Relaxed structures: WAl

In WAl, every W atom was replaced by Nb, Mo or Ta. Each began in the structure of WAl, and the atoms and the lattice relaxed within its symmetry.

WAl (P4/nmm), relaxed in BLYP (Quantum ESPRESSO):
{"group": "P4/nmm", "origin": 2, "cell": {"a": 3.322, "c": 5.831}, "sites": [["Al", "2c", 0.25, 0.25, 0.3775], ["W", "2c", 0.25, 0.25, 0.8817]]}

WAl (P4/nmm), relaxed in OFR2 (VASP):
{"group": "P4/nmm", "origin": 2, "cell": {"a": 3.238, "c": 5.802}, "sites": [["Al", "2c", 0.25, 0.25, 0.3758], ["W", "2c", 0.25, 0.25, 0.8822]]}

WAl (P4/nmm), relaxed in WC (SIESTA):
{"group": "P4/nmm", "origin": 2, "cell": {"a": 3.248, "c": 5.833}, "sites": [["Al", "2c", 0.25, 0.25, 0.3762], ["W", "2c", 0.25, 0.25, 0.8824]]}

NbAl (P4/nmm), relaxed in BLYP (Quantum ESPRESSO):
{"group": "P4/nmm", "origin": 2, "cell": {"a": 3.52, "c": 5.858}, "sites": [["Al", "2c", 0.25, 0.25, 0.381], ["Nb", "2c", 0.25, 0.25, 0.8901]]}

NbAl (P4/nmm), relaxed in OFR2 (VASP):
{"group": "P4/nmm", "origin": 2, "cell": {"a": 3.417, "c": 5.825}, "sites": [["Al", "2c", 0.25, 0.25, 0.3801], ["Nb", "2c", 0.25, 0.25, 0.89]]}

NbAl (P4/nmm), relaxed in WC (SIESTA):
{"group": "P4/nmm", "origin": 2, "cell": {"a": 3.424, "c": 5.845}, "sites": [["Al", "2c", 0.25, 0.25, 0.3794], ["Nb", "2c", 0.25, 0.25, 0.8903]]}

MoAl (P4/nmm), relaxed in BLYP (Quantum ESPRESSO):
{"group": "P4/nmm", "origin": 2, "cell": {"a": 3.288, "c": 5.908}, "sites": [["Al", "2c", 0.25, 0.25, 0.3742], ["Mo", "2c", 0.25, 0.25, 0.883]]}

MoAl (P4/nmm), relaxed in OFR2 (VASP):
{"group": "P4/nmm", "origin": 2, "cell": {"a": 3.204, "c": 5.87}, "sites": [["Al", "2c", 0.25, 0.25, 0.3733], ["Mo", "2c", 0.25, 0.25, 0.8835]]}

MoAl (P4/nmm), relaxed in WC (SIESTA):
{"group": "P4/nmm", "origin": 2, "cell": {"a": 3.211, "c": 5.904}, "sites": [["Al", "2c", 0.25, 0.25, 0.3728], ["Mo", "2c", 0.25, 0.25, 0.8838]]}

TaAl (P4/nmm), relaxed in r2SCAN (our DFT code):
{"group": "P4/nmm", "origin": 2, "cell": {"a": 3.447, "c": 5.794}, "sites": [["Al", "2c", 0.25, 0.25, 0.3796], ["Ta", "2c", 0.25, 0.25, 0.8894]]}

TaAl (P4/nmm), relaxed in PBEsol (our DFT code):
{"group": "P4/nmm", "origin": 2, "cell": {"a": 3.433, "c": 5.773}, "sites": [["Al", "2c", 0.25, 0.25, 0.379], ["Ta", "2c", 0.25, 0.25, 0.8893]]}

TaAl (P4/nmm), relaxed in BLYP (Quantum ESPRESSO):
{"group": "P4/nmm", "origin": 2, "cell": {"a": 3.536, "c": 5.789}, "sites": [["Al", "2c", 0.25, 0.25, 0.3811], ["Ta", "2c", 0.25, 0.25, 0.89]]}

TaAl (P4/nmm), relaxed in OFR2 (VASP):
{"group": "P4/nmm", "origin": 2, "cell": {"a": 3.435, "c": 5.767}, "sites": [["Al", "2c", 0.25, 0.25, 0.38], ["Ta", "2c", 0.25, 0.25, 0.8889]]}

TaAl (P4/nmm), relaxed in WC (SIESTA):
{"group": "P4/nmm", "origin": 2, "cell": {"a": 3.439, "c": 5.787}, "sites": [["Al", "2c", 0.25, 0.25, 0.3796], ["Ta", "2c", 0.25, 0.25, 0.8897]]}

TaAl (P4/nmm), held on the lattice of WAl, relaxed in r2SCAN (our DFT code):
{"group": "P4/nmm", "origin": 2, "cell": {"a": 3.246, "c": 5.826}, "sites": [["Al", "2c", 0.25, 0.25, 0.3818], ["Ta", "2c", 0.25, 0.25, 0.8841]]}

TaAl (P4/nmm), held on the lattice of WAl, relaxed in PBEsol (our DFT code):
{"group": "P4/nmm", "origin": 2, "cell": {"a": 3.238, "c": 5.805}, "sites": [["Al", "2c", 0.25, 0.25, 0.3812], ["Ta", "2c", 0.25, 0.25, 0.8841]]}

TaAl (P4/nmm), held on the lattice of WAl, relaxed in BLYP (Quantum ESPRESSO):
{"group": "P4/nmm", "origin": 2, "cell": {"a": 3.322, "c": 5.831}, "sites": [["Al", "2c", 0.25, 0.25, 0.3833], ["Ta", "2c", 0.25, 0.25, 0.8844]]}

TaAl (P4/nmm), held on the lattice of WAl, relaxed in OFR2 (VASP):
{"group": "P4/nmm", "origin": 2, "cell": {"a": 3.238, "c": 5.803}, "sites": [["Al", "2c", 0.25, 0.25, 0.3819], ["Ta", "2c", 0.25, 0.25, 0.8837]]}

TaAl (P4/nmm), held on the lattice of WAl, relaxed in WC (SIESTA):
{"group": "P4/nmm", "origin": 2, "cell": {"a": 3.248, "c": 5.833}, "sites": [["Al", "2c", 0.25, 0.25, 0.3814], ["Ta", "2c", 0.25, 0.25, 0.8843]]}
